Relaxed structures from a DFT study of HI adsorbed on Rh(111) precovered with 6.0 I per nm²

They can include metastable forms and reference structures, such as a clean host or a free molecule. Learned potentials proposed many of the starting structures, and made any amorphous part.

A slab (HI7Rh64), relaxed in rev-vdW-DF2 with the first 32 atoms held:
72
Lattice="10.7803 0 0 -5.3901 9.336 0 0 0 22.5" pbc="T T F"
Rh 0 1.556 6
Rh 2.695 1.556 6
Rh 5.39 1.556 6
Rh 8.085 1.556 6
Rh -1.347 3.89 6
Rh 1.347 3.89 6
Rh 4.043 3.89 6
Rh 6.738 3.89 6
Rh -2.695 6.224 6
Rh 0 6.224 6
Rh 2.695 6.224 6
Rh 5.39 6.224 6
Rh -4.043 8.558 6
Rh -1.348 8.558 6
Rh 1.348 8.558 6
Rh 4.043 8.558 6
Rh 1.347 0.778 8.2
Rh 4.043 0.778 8.2
Rh 6.738 0.778 8.2
Rh 9.433 0.778 8.2
Rh 0 3.112 8.2
Rh 2.695 3.112 8.2
Rh 5.39 3.112 8.2
Rh 8.085 3.112 8.2
Rh -1.347 5.446 8.2
Rh 1.347 5.446 8.2
Rh 4.043 5.446 8.2
Rh 6.738 5.446 8.2
Rh -2.695 7.78 8.2
Rh 0 7.78 8.2
Rh 2.695 7.78 8.2
Rh 5.39 7.78 8.2
Rh 2.681 0.004 10.365
Rh 5.389 0.005 10.369
Rh 8.088 0.015 10.368
Rh 10.77 0.005 10.391
Rh -1.343 2.343 10.404
Rh 1.348 2.332 10.4
Rh 4.037 2.333 10.367
Rh 6.725 2.335 10.374
Rh -2.696 4.667 10.374
Rh 0.002 4.66 10.375
Rh 2.692 4.679 10.378
Rh 5.38 4.665 10.382
Rh -1.357 6.999 10.371
Rh 1.338 7.004 10.369
Rh 4.038 7.007 10.363
Rh 6.737 6.999 10.359
Rh 2.675 1.535 12.543
Rh 6.719 3.905 12.532
Rh 0.011 6.239 12.53
Rh 2.691 6.223 12.549
Rh 5.366 6.21 12.525
Rh -1.35 8.524 12.509
Rh -4.066 8.556 12.549
Rh 1.32 8.574 12.525
Rh 4.039 8.592 12.536
Rh 0.001 1.556 12.63
Rh 5.395 1.558 12.564
Rh 8.08 1.578 12.566
Rh -1.321 3.898 12.559
Rh 1.366 3.891 12.567
Rh 4.043 3.895 12.554
Rh -2.716 6.238 12.559
I 3.871 0.457 14.771
I 7.083 2.668 14.823
I -0.778 5.299 14.845
I 6.487 6.973 14.764
I 2.615 8.023 14.753
I 2.937 4.137 14.945
I 0.018 1.461 15.318
H 1.343 2.541 15.479

A slab (HI7Rh64), relaxed in rev-vdW-DF2 with the first 32 atoms held:
72
Lattice="10.7803 0 0 -5.3901 9.336 0 0 0 22.5" pbc="T T F"
Rh 0 1.556 6
Rh 2.695 1.556 6
Rh 5.39 1.556 6
Rh 8.085 1.556 6
Rh -1.347 3.89 6
Rh 1.347 3.89 6
Rh 4.043 3.89 6
Rh 6.738 3.89 6
Rh -2.695 6.224 6
Rh 0 6.224 6
Rh 2.695 6.224 6
Rh 5.39 6.224 6
Rh -4.043 8.558 6
Rh -1.348 8.558 6
Rh 1.348 8.558 6
Rh 4.043 8.558 6
Rh 1.347 0.778 8.2
Rh 4.043 0.778 8.2
Rh 6.738 0.778 8.2
Rh 9.433 0.778 8.2
Rh 0 3.112 8.2
Rh 2.695 3.112 8.2
Rh 5.39 3.112 8.2
Rh 8.085 3.112 8.2
Rh -1.347 5.446 8.2
Rh 1.347 5.446 8.2
Rh 4.043 5.446 8.2
Rh 6.738 5.446 8.2
Rh -2.695 7.78 8.2
Rh 0 7.78 8.2
Rh 2.695 7.78 8.2
Rh 5.39 7.78 8.2
Rh -0.004 0.007 10.417
Rh 2.694 0.007 10.411
Rh 1.339 2.328 10.37
Rh 4.036 2.334 10.357
Rh 6.733 2.339 10.358
Rh 9.421 2.326 10.379
Rh -2.688 4.672 10.369
Rh 0.011 4.667 10.381
Rh 2.684 4.679 10.367
Rh 5.387 4.676 10.357
Rh -4.042 7.016 10.394
Rh -1.365 6.997 10.379
Rh 1.344 7.018 10.377
Rh 4.053 7.004 10.379
Rh -0.006 9.33 10.364
Rh 2.696 9.332 10.371
Rh 5.348 1.571 12.505
Rh 8.078 1.57 12.546
Rh -1.344 3.888 12.54
Rh 1.35 3.924 12.543
Rh 4.066 3.906 12.502
Rh 6.734 3.865 12.502
Rh 0.007 6.205 12.545
Rh 2.689 6.225 12.543
Rh 1.329 8.565 12.536
Rh 2.698 1.544 12.552
Rh -0.031 1.561 12.577
Rh -2.683 6.222 12.566
Rh 5.381 6.225 12.55
Rh -1.362 8.545 12.575
Rh -4.043 8.594 12.647
Rh 4.053 8.551 12.574
I 6.535 1.033 14.743
I 2.874 3.201 14.721
I 6.585 5.148 14.765
I -0.846 2.804 14.938
I -0.79 7.111 14.867
I 3.313 7.316 14.867
I -3.925 8.852 15.344
H 0.327 0.752 15.491
